Relaxed structures: InP0.8125Sb0.1875/InP on InP(110)

Each layer is strained to the substrate's lattice, and an alloy is one quasirandom cell.

A superlattice of the two layers (In64P58Sb6), relaxed in r2SCAN:
128
Lattice="8.3226 0 0 0 11.77 0 0 0 33.8847" pbc="T T T"
P 6.242 4.409 0.994
P 2.081 10.29 1.007
P 2.081 4.398 1.063
In 0.006 5.854 1.065
In 4.155 5.854 1.065
P 6.242 10.291 1.06
In 0.01 11.756 1.102
In 4.151 11.756 1.102
In 6.242 2.904 3.025
In 2.081 8.777 3.028
In 6.242 8.732 3.069
P 0.031 1.515 3.158
P 4.131 1.515 3.158
In 2.081 3.029 3.207
P 0.024 7.302 3.158
P 4.137 7.302 3.158
Sb 2.081 10.279 5.348
In 4.165 0.267 5.375
In 8.319 0.267 5.375
P 2.081 4.414 5.385
Sb 6.242 4.387 5.352
In 0.116 6.016 5.377
In 4.045 6.017 5.377
Sb 6.242 10.274 5.358
P 0.028 1.5 7.602
P 4.133 1.5 7.602
In 2.081 3.009 7.552
P 0.019 7.311 7.592
P 4.142 7.311 7.592
In 6.242 2.896 7.672
In 6.242 8.749 7.655
In 2.081 8.779 7.667
P 2.081 4.403 9.679
P 6.242 4.419 9.679
In 0.01 5.846 9.679
In 4.151 5.846 9.679
P 2.081 10.295 9.678
P 6.242 10.295 9.678
In 0.018 11.758 9.679
In 4.144 11.758 9.679
In 6.242 2.896 11.686
In 6.242 8.75 11.702
In 2.081 8.78 11.69
P 0.028 1.502 11.754
P 4.133 1.502 11.754
In 2.081 3.01 11.806
P 0.019 7.312 11.765
P 4.142 7.312 11.765
In 4.164 0.27 13.982
In 8.32 0.27 13.982
P 2.081 4.415 13.973
Sb 6.242 4.389 14.005
In 0.117 6.018 13.979
In 4.044 6.018 13.979
Sb 2.081 10.281 14.009
Sb 6.242 10.278 13.997
P 0.031 1.518 16.198
P 4.131 1.518 16.198
In 2.081 3.033 16.153
P 0.024 7.306 16.197
P 4.137 7.306 16.197
In 6.242 2.908 16.333
In 6.242 8.736 16.286
In 2.081 8.782 16.331
P 2.081 4.405 18.294
In 0.005 5.862 18.293
In 4.157 5.862 18.293
P 2.081 10.295 18.35
P 6.242 10.292 18.297
In 0.009 11.761 18.255
In 4.152 11.761 18.255
P 6.242 4.414 18.362
P 4.164 1.448 20.358
P 8.32 1.448 20.358
In 2.081 2.916 20.362
In 6.242 2.922 20.41
P 4.165 7.351 20.369
P 8.319 7.351 20.369
In 2.081 8.815 20.411
In 6.242 8.83 20.386
P 2.081 4.399 22.442
P 6.242 4.405 22.475
In 0 5.875 22.451
In 4.161 5.875 22.451
P 2.081 10.292 22.478
P 6.242 10.293 22.468
In 0.001 11.761 22.453
In 4.16 11.761 22.453
P 0.001 1.463 24.536
P 4.16 1.463 24.536
In 2.081 2.937 24.533
In 6.242 2.932 24.547
P 0.001 7.344 24.537
P 4.16 7.344 24.537
In 2.081 8.816 24.548
In 6.242 8.816 24.542
P 2.081 4.402 26.62
P 6.242 4.405 26.621
In 0 5.874 26.621
In 4.161 5.874 26.621
P 2.081 10.291 26.621
P 6.242 10.289 26.621
In 0.001 11.762 26.621
In 4.161 11.762 26.621
P 0.001 1.462 28.706
P 4.161 1.462 28.706
In 2.081 2.936 28.707
In 6.242 2.931 28.695
P 0.001 7.342 28.705
P 4.16 7.342 28.705
In 2.081 8.815 28.694
In 6.242 8.815 28.7
P 2.081 4.398 30.799
P 6.242 4.403 30.768
In 0 5.874 30.793
In 4.162 5.874 30.793
P 2.081 10.29 30.765
P 6.242 10.29 30.775
In 0 11.759 30.789
In 4.161 11.759 30.789
In 6.242 2.918 32.83
In 2.081 8.809 32.829
P 4.164 1.445 32.886
P 8.32 1.445 32.886
In 2.081 2.911 32.875
P 4.165 7.347 32.877
P 8.319 7.347 32.877
In 6.242 8.826 32.857
